Relaxed structures from a DFT study of Al at the Σ11 (113)[1-10] symmetric tilt grain boundary in bcc Mo

They can include metastable forms and reference structures, such as a clean host or a free molecule. Learned potentials proposed many of the starting structures, and made any amorphous part.

A bicrystal and its third vector (AlMo167), relaxed in r2SCAN:
168
Lattice="6.6838 7.3892 -0.0025 -6.6838 7.3892 -0.0025 0 -0.0091 27.1398" pbc="T T T"
Mo -1.114 4.395 0.204
Mo 3.342 4.394 0.205
Mo -5.569 7.182 0.162
Mo -1.114 7.182 0.159
Mo 3.342 7.177 0.162
Mo 1.115 11.784 0.204
Mo -1.114 1.752 0.409
Mo -3.341 9.144 0.4
Mo 1.116 9.142 0.407
Mo -3.341 6.432 1.467
Mo 1.113 6.431 1.465
Mo 5.571 6.431 1.468
Mo -3.341 3.72 1.676
Mo 1.114 3.719 1.671
Mo -1.113 11.108 1.671
Mo -5.569 8.522 2.288
Mo -1.114 8.522 2.29
Mo 3.343 8.525 2.285
Mo -1.114 5.725 2.753
Mo 3.342 5.723 2.756
Mo 1.115 13.114 2.753
Mo -1.113 3.085 3.091
Mo -3.341 10.473 3.086
Mo 1.114 10.474 3.089
Mo -3.341 7.799 3.662
Mo 1.114 7.801 3.659
Mo 5.571 7.801 3.659
Mo -3.341 5.058 4.147
Mo 1.116 5.058 4.148
Mo -1.115 12.447 4.148
Mo 1.116 2.418 4.576
Mo -1.114 9.808 4.576
Mo 3.343 9.806 4.576
Mo -5.57 7.1 5.082
Mo -1.113 7.1 5.08
Mo 3.343 7.102 5.079
Mo -1.113 4.417 5.555
Mo 3.343 4.416 5.557
Mo 1.114 11.806 5.555
Mo -1.113 1.751 6.002
Mo -3.341 9.14 5.996
Mo 1.114 9.14 5.999
Mo -3.341 6.443 6.497
Mo 1.116 6.445 6.486
Mo 5.569 6.445 6.489
Mo -3.341 3.755 6.972
Mo 1.116 3.753 6.975
Mo -1.115 11.142 6.975
Mo -5.568 8.459 7.451
Mo -1.114 8.459 7.454
Mo 3.343 8.457 7.451
Mo -1.115 5.759 7.944
Mo 3.343 5.758 7.94
Mo 1.117 13.149 7.944
Mo -1.115 3.089 8.395
Mo -3.341 10.475 8.404
Mo 1.117 10.478 8.393
Mo -3.341 7.808 8.846
Mo 1.111 7.806 8.851
Mo 5.574 7.806 8.851
Mo -3.341 5.087 9.365
Mo 1.116 5.083 9.359
Mo -1.114 12.472 9.359
Mo 1.118 2.458 9.817
Mo -1.116 9.847 9.817
Mo 3.343 9.857 9.803
Mo -5.563 7.089 10.262
Mo -1.118 7.089 10.259
Mo 3.343 7.096 10.257
Mo -1.106 4.43 10.897
Mo 3.343 4.419 10.897
Mo 1.108 11.819 10.897
Mo -1.111 1.784 11.188
Mo -3.341 9.146 11.224
Mo 1.113 9.173 11.185
Mo -3.341 6.359 11.606
Mo 1.129 6.363 11.596
Mo 5.557 6.363 11.598
Mo -3.341 3.787 12.304
Mo 1.111 3.788 12.319
Mo -1.11 11.177 12.319
Mo -5.581 8.428 12.461
Mo -1.101 8.429 12.463
Mo 3.343 8.444 12.456
Mo 1.126 7.623 13.724
Mo 5.56 7.623 13.724
Al -3.341 7.738 13.732
Mo -1.119 3.026 13.776
Mo -3.341 10.432 13.771
Mo 1.121 10.414 13.773
Mo 3.343 5.644 13.971
Mo -1.218 5.71 14.048
Mo 1.22 13.099 14.047
Mo -5.579 8.346 15.027
Mo -1.103 8.346 15.029
Mo 3.343 8.363 15.035
Mo 1.109 3.687 15.235
Mo 3.343 11.042 15.249
Mo -1.108 11.076 15.235
Mo -3.341 6.254 15.819
Mo 1.116 6.257 15.847
Mo 5.57 6.257 15.849
Mo -1.11 1.664 16.329
Mo -3.341 9.03 16.279
Mo 1.112 9.053 16.326
Mo -1.111 4.305 16.656
Mo 3.343 4.307 16.663
Mo 1.113 11.694 16.656
Mo -5.567 6.976 17.227
Mo -1.115 6.976 17.225
Mo 3.343 6.978 17.224
Mo 1.115 2.334 17.709
Mo -1.113 9.723 17.709
Mo 3.343 9.726 17.725
Mo -3.341 4.968 18.147
Mo 1.114 4.971 18.141
Mo -1.112 12.36 18.141
Mo -3.341 7.682 18.639
Mo 1.11 7.677 18.641
Mo 5.575 7.677 18.641
Mo -1.116 2.973 19.12
Mo -3.341 10.359 19.1
Mo 1.118 10.363 19.118
Mo -1.116 5.643 19.559
Mo 3.343 5.643 19.567
Mo 1.117 13.032 19.559
Mo -5.568 8.337 20.048
Mo -1.115 8.337 20.051
Mo 3.343 8.333 20.054
Mo 1.116 3.638 20.535
Mo -1.115 11.027 20.535
Mo 3.343 11.03 20.546
Mo -3.341 6.319 21.011
Mo 1.114 6.321 21.015
Mo 5.572 6.321 21.018
Mo -1.113 1.632 21.505
Mo -3.341 9.023 21.502
Mo 1.114 9.021 21.502
Mo -1.113 4.301 21.957
Mo 3.343 4.3 21.957
Mo 1.114 11.69 21.957
Mo -5.569 6.974 22.417
Mo -1.113 6.974 22.414
Mo 3.343 6.975 22.421
Mo 1.116 2.307 22.925
Mo -1.115 9.696 22.925
Mo 3.343 9.694 22.927
Mo -3.341 4.934 23.382
Mo 1.115 4.931 23.375
Mo -1.114 12.32 23.374
Mo -3.341 7.684 23.814
Mo 1.113 7.688 23.822
Mo 5.572 7.688 23.822
Mo -1.113 2.968 24.462
Mo -3.341 10.356 24.458
Mo 1.115 10.357 24.459
Mo -1.112 5.612 24.757
Mo 3.342 5.612 24.757
Mo 1.113 13.001 24.757
Mo -5.568 8.422 25.162
Mo -1.115 8.422 25.165
Mo 3.342 8.423 25.169
Mo 1.114 3.613 25.884
Mo -1.113 11.002 25.884
Mo 3.342 11.001 25.885
Mo -3.341 6.351 26.031
Mo 1.115 6.351 26.026
Mo 5.57 6.351 26.028

A bicrystal and its third vector (Mo168), relaxed in r2SCAN:
168
Lattice="6.6838 7.3892 0 -6.6838 7.3892 0 0 0 27.1533" pbc="T T T"
Mo -1.114 4.385 0.203
Mo 3.342 4.385 0.203
Mo -5.57 7.174 0.161
Mo -1.114 7.174 0.161
Mo 3.342 7.174 0.161
Mo 1.114 11.775 0.203
Mo -1.114 1.747 0.401
Mo -3.342 9.136 0.401
Mo 1.114 9.136 0.401
Mo -3.342 6.421 1.466
Mo 1.114 6.421 1.466
Mo 5.57 6.421 1.466
Mo -3.342 3.71 1.671
Mo 1.114 3.71 1.671
Mo -1.114 11.099 1.671
Mo -5.57 8.513 2.29
Mo -1.114 8.513 2.29
Mo 3.342 8.513 2.29
Mo -1.114 5.715 2.752
Mo 3.342 5.715 2.752
Mo 1.114 13.104 2.752
Mo -1.114 3.074 3.087
Mo -3.342 10.463 3.087
Mo 1.114 10.463 3.087
Mo -3.342 7.791 3.66
Mo 1.114 7.791 3.66
Mo 5.57 7.791 3.66
Mo -3.342 5.048 4.148
Mo 1.114 5.048 4.148
Mo -1.114 12.437 4.148
Mo 1.114 2.408 4.576
Mo -1.114 9.798 4.576
Mo 3.342 9.798 4.576
Mo -5.57 7.09 5.079
Mo -1.114 7.09 5.079
Mo 3.342 7.09 5.079
Mo -1.114 4.408 5.554
Mo 3.342 4.408 5.554
Mo 1.114 11.797 5.554
Mo -1.114 1.741 5.999
Mo -3.342 9.131 5.999
Mo 1.114 9.131 5.999
Mo -3.342 6.435 6.488
Mo 1.114 6.435 6.488
Mo 5.57 6.435 6.488
Mo -3.342 3.743 6.974
Mo 1.114 3.743 6.974
Mo -1.114 11.132 6.974
Mo -5.57 8.449 7.453
Mo -1.114 8.449 7.453
Mo 3.342 8.449 7.453
Mo -1.114 5.746 7.941
Mo 3.342 5.746 7.941
Mo 1.114 13.135 7.941
Mo -1.114 3.079 8.394
Mo -3.342 10.468 8.394
Mo 1.114 10.468 8.394
Mo -3.342 7.795 8.852
Mo 1.114 7.795 8.852
Mo 5.57 7.795 8.852
Mo -3.342 5.074 9.361
Mo 1.114 5.074 9.361
Mo -1.114 12.463 9.361
Mo 1.114 2.449 9.813
Mo -1.114 9.838 9.813
Mo 3.342 9.838 9.813
Mo -5.57 7.082 10.259
Mo -1.114 7.082 10.259
Mo 3.342 7.082 10.259
Mo -1.114 4.413 10.898
Mo 3.342 4.413 10.898
Mo 1.114 11.802 10.898
Mo -1.114 1.767 11.194
Mo -3.342 9.157 11.194
Mo 1.114 9.157 11.194
Mo -3.342 6.347 11.604
Mo 1.114 6.347 11.604
Mo 5.57 6.347 11.604
Mo -3.342 3.766 12.319
Mo 1.114 3.766 12.319
Mo -1.114 11.155 12.319
Mo -5.57 8.419 12.463
Mo -1.114 8.419 12.463
Mo 3.342 8.419 12.463
Mo -3.342 7.604 13.738
Mo 1.114 7.604 13.738
Mo 5.57 7.604 13.738
Mo -1.114 3.004 13.78
Mo -3.342 10.393 13.78
Mo 1.114 10.393 13.78
Mo -1.114 5.642 13.978
Mo 3.342 5.642 13.978
Mo 1.114 13.031 13.978
Mo -5.57 8.357 15.043
Mo -1.114 8.357 15.043
Mo 3.342 8.357 15.043
Mo 1.114 3.679 15.248
Mo -1.114 11.068 15.248
Mo 3.342 11.068 15.248
Mo -3.342 6.265 15.867
Mo 1.114 6.265 15.867
Mo 5.57 6.265 15.867
Mo -1.114 1.674 16.329
Mo -3.342 9.063 16.329
Mo 1.114 9.063 16.329
Mo -1.114 4.316 16.664
Mo 3.342 4.316 16.664
Mo 1.114 11.705 16.664
Mo -5.57 6.987 17.237
Mo -1.114 6.987 17.237
Mo 3.342 6.987 17.237
Mo 1.114 2.341 17.724
Mo -1.114 9.731 17.724
Mo 3.342 9.731 17.724
Mo -3.342 4.981 18.153
Mo 1.114 4.981 18.153
Mo -1.114 12.37 18.153
Mo -3.342 7.688 18.656
Mo 1.114 7.688 18.656
Mo 5.57 7.688 18.656
Mo -1.114 2.981 19.13
Mo -3.342 10.371 19.13
Mo 1.114 10.371 19.13
Mo -1.114 5.648 19.576
Mo 3.342 5.648 19.576
Mo 1.114 13.037 19.576
Mo -5.57 8.344 20.064
Mo -1.114 8.344 20.064
Mo 3.342 8.344 20.064
Mo 1.114 3.646 20.55
Mo -1.114 11.035 20.55
Mo 3.342 11.035 20.55
Mo -3.342 6.33 21.029
Mo 1.114 6.33 21.029
Mo 5.57 6.33 21.029
Mo -1.114 1.643 21.518
Mo -3.342 9.032 21.518
Mo 1.114 9.032 21.518
Mo -1.114 4.311 21.971
Mo 3.342 4.311 21.971
Mo 1.114 11.7 21.971
Mo -5.57 6.984 22.429
Mo -1.114 6.984 22.429
Mo 3.342 6.984 22.429
Mo 1.114 2.316 22.938
Mo -1.114 9.705 22.938
Mo 3.342 9.705 22.938
Mo -3.342 4.94 23.389
Mo 1.114 4.94 23.389
Mo -1.114 12.329 23.389
Mo -3.342 7.696 23.835
Mo 1.114 7.696 23.835
Mo 5.57 7.696 23.835
Mo -1.114 2.977 24.475
Mo -3.342 10.366 24.475
Mo 1.114 10.366 24.475
Mo -1.114 5.622 24.771
Mo 3.342 5.622 24.771
Mo 1.114 13.011 24.771
Mo -5.57 8.432 25.18
Mo -1.114 8.432 25.18
Mo 3.342 8.432 25.18
Mo 1.114 3.623 25.895
Mo -1.114 11.012 25.895
Mo 3.342 11.012 25.895
Mo -3.342 6.36 26.04
Mo 1.114 6.36 26.04
Mo 5.57 6.36 26.04

A bicrystal and its third vector (AlMo55), relaxed in r2SCAN:
56
Lattice="4.4559 0 -0.0001 -2.2279 7.3892 0.0012 -0.0008 0.0043 27.0903" pbc="T T T"
Mo -1.113 4.389 0.204
Mo -1.113 7.167 0.163
Mo 3.343 1.748 0.411
Mo 1.115 6.43 1.464
Mo 1.115 3.717 1.671
Mo 1.115 1.132 2.287
Mo -1.113 5.719 2.759
Mo 3.342 3.083 3.091
Mo 3.342 0.41 3.662
Mo 1.115 5.056 4.143
Mo 1.115 2.416 4.579
Mo -1.113 7.096 5.078
Mo -1.113 4.411 5.558
Mo 3.342 1.744 5.999
Mo 1.115 6.439 6.493
Mo 1.115 3.749 6.969
Mo 1.115 1.061 7.452
Mo -1.113 5.756 7.946
Mo 3.343 3.079 8.404
Mo 3.342 0.409 8.851
Mo 1.115 5.083 9.361
Mo 1.115 2.456 9.799
Mo -1.114 7.079 10.266
Mo -1.113 4.422 10.892
Mo 3.342 1.77 11.211
Mo 1.115 6.353 11.596
Mo 1.114 3.805 12.298
Mo 1.114 1.072 12.445
Al 3.341 0.387 13.706
Mo 3.342 3.08 13.75
Mo -1.115 5.79 14.039
Mo 1.114 0.977 14.992
Mo 1.113 3.699 15.195
Mo 1.113 6.262 15.764
Mo 3.341 1.657 16.253
Mo -1.115 4.316 16.618
Mo -1.115 6.987 17.18
Mo 1.113 2.353 17.675
Mo 1.113 4.982 18.097
Mo 3.341 0.3 18.589
Mo 3.341 2.986 19.054
Mo -1.115 5.662 19.51
Mo 1.113 0.962 20.007
Mo 1.113 3.656 20.495
Mo 1.113 6.337 20.962
Mo 3.341 1.647 21.452
Mo -1.115 4.315 21.906
Mo -1.115 6.99 22.369
Mo 1.113 2.325 22.878
Mo 1.113 4.953 23.331
Mo 3.341 0.316 23.773
Mo 3.341 2.987 24.406
Mo -1.115 5.629 24.708
Mo 1.113 1.053 25.12
Mo 1.113 3.629 25.837
Mo 1.113 6.373 25.984

A bicrystal and its third vector (Mo56), relaxed in r2SCAN:
{"group": "Cmc2_1", "cell": {"a": 4.456, "b": 14.778, "c": 27.157}, "sites": [["Mo", "4a", 0, 0.0012, 0.0615], ["Mo", "4a", 0, 0.0033, 0.2568], ["Mo", "4a", 0, 0.0049, 0.4537], ["Mo", "4a", 0, 0.0843, 0.8614], ["Mo", "4a", 0, 0.087, 0.6685], ["Mo", "4a", 0, 0.0916, 0.1527], ["Mo", "4a", 0, 0.0933, 0.3448], ["Mo", "4a", 0, 0.1737, 0.5842], ["Mo", "4a", 0, 0.1783, 0.7745], ["Mo", "4a", 0, 0.1795, 0.4274], ["Mo", "4a", 0, 0.1804, 0.959], ["Mo", "4a", 0, 0.1848, 0.054], ["Mo", "4a", 0, 0.1853, 0.239], ["Mo", "4a", 0, 0.265, 0.5059], ["Mo", "4a", 0, 0.2701, 0.687], ["Mo", "4a", 0, 0.2708, 0.8778], ["Mo", "4a", 0, 0.2773, 0.1348], ["Mo", "4a", 0, 0.2774, 0.326], ["Mo", "4a", 0, 0.3611, 0.7924], ["Mo", "4a", 0, 0.3633, 0.6014], ["Mo", "4a", 0, 0.3678, 0.2209], ["Mo", "4a", 0, 0.368, 0.0149], ["Mo", "4a", 0, 0.3698, 0.4122], ["Mo", "4a", 0, 0.4514, 0.9012], ["Mo", "4a", 0, 0.4517, 0.7045], ["Mo", "4a", 0, 0.4534, 0.5075], ["Mo", "4a", 0, 0.4582, 0.1138], ["Mo", "4a", 0, 0.4583, 0.3091]]}
